Relaxed structures: Cu2Al3 with Pd on 2 of 8 Cu sites

The cell and atoms relaxed within their starting symmetry. The learned potential PET-MAD chose the sites of any additives.

The crystal (Al6Cu3Pd), relaxed in r2SCAN:
{"group": "Cm", "cell": {"a": 12.298, "b": 4.142, "c": 7.205, "beta": 125.64}, "sites": [["Al", "2a", 0.0004, 0, 0.9971], ["Al", "2a", 0.1768, 0.5, 0.0089], ["Al", "2a", 0.1776, 0, 0.5129], ["Al", "2a", 0.3209, 0, 0.9866], ["Al", "2a", 0.3266, 0.5, 0.4934], ["Al", "2a", 0.4997, 0, 0.5027], ["Cu", "2a", 0.078, 0, 0.7442], ["Cu", "2a", 0.4214, 0.5, 0.2558], ["Cu", "2a", 0.4228, 0, 0.7549], ["Pd", "2a", 0.0758, 0.5, 0.2436]]}
